Relaxed structures: Fm-3m HoS(100) on Fm-3m Co(100)

2 cells of HoS(100) on 5 of Co(100), with [010] along [01-3]; the film is strained by +1.5% and +1.5% in the plane and −0.1% along its normal. The learned potential PET-MAD placed the film on the substrate, for up to three pairs of terminations. DFT then relaxed up to 6 Å on each side of the interface, with the rest of the substrate held and the rest of the film rigid, and the same atoms of each slab alone.

The interface (35 Co, 10 Ho and 10 S atoms), relaxed in r2SCAN+rVV10:
55
Lattice="2.4765 4.953 0 -4.953 2.4765 0 0 0 38.4" pbc="T T F"
Co 0 0 7.213
Co -2.477 2.477 7.213
Co 0 2.477 7.213
Co -2.477 4.953 7.213
Co 0 4.953 7.213
Co -1.238 1.238 8.964
Co -3.715 3.715 8.964
Co -1.238 3.715 8.964
Co 1.238 3.715 8.964
Co -1.238 6.191 8.964
Co 0 0 10.715
Co -2.477 2.477 10.715
Co 0 2.477 10.715
Co -2.477 4.953 10.715
Co 0 4.953 10.715
Co -1.238 1.238 12.466
Co -3.715 3.715 12.466
Co -1.238 3.715 12.466
Co 1.238 3.715 12.466
Co -1.238 6.191 12.466
Co -2.475 2.468 14.209
Co -0.004 2.456 14.209
Co -2.486 4.943 14.221
Co 2.454 4.944 14.21
Co -0.005 4.957 14.21
Co -1.245 3.654 15.931
Co 1.205 3.73 15.95
Co -1.224 6.191 15.929
Co -1.247 1.221 16.044
Co -3.774 3.686 15.952
Co -2.49 4.924 17.457
Co -2.533 2.483 17.711
Co -0.081 4.912 17.686
Co 0.006 2.484 17.778
Co -2.483 7.352 17.762
Ho -2.663 4.747 19.94
Ho -1.405 1.069 20.054
S -3.9 2.282 20.083
S -0.164 3.528 20.092
S -1.455 1.011 22.813
Ho -3.929 2.254 22.807
Ho -0.213 3.485 22.81
S -2.686 4.727 22.794
Ho -1.456 1.006 25.535
S -3.933 2.244 25.535
S -0.218 3.483 25.535
Ho -2.695 4.721 25.535
S -1.457 1.008 28.249
S -2.695 4.723 28.249
Ho -3.932 2.244 28.314
Ho -0.218 3.482 28.314
Ho -1.455 1.007 30.874
Ho -2.693 4.722 30.874
S -3.932 2.247 31.17
S -0.217 3.485 31.17

The strained slab of Fm-3m HoS(100) alone (10 Ho and 10 S atoms), relaxed in r2SCAN+rVV10:
20
Lattice="2.4765 4.953 0 -4.953 2.4765 0 0 0 25.6" pbc="T T F"
S -3.962 2.215 7.2
S -0.247 3.453 7.2
Ho -1.486 0.977 7.558
Ho -2.724 4.691 7.558
Ho -3.962 2.215 10.027
Ho -0.247 3.453 10.027
S -1.486 0.976 10.148
S -2.724 4.691 10.148
Ho -1.486 0.976 12.8
S -3.962 2.214 12.8
S -0.248 3.453 12.8
Ho -2.724 4.691 12.8
S -1.486 0.978 15.514
S -2.725 4.693 15.514
Ho -3.961 2.214 15.579
Ho -0.247 3.453 15.579
Ho -1.484 0.977 18.139
Ho -2.722 4.692 18.139
S -3.961 2.217 18.435
S -0.247 3.455 18.435
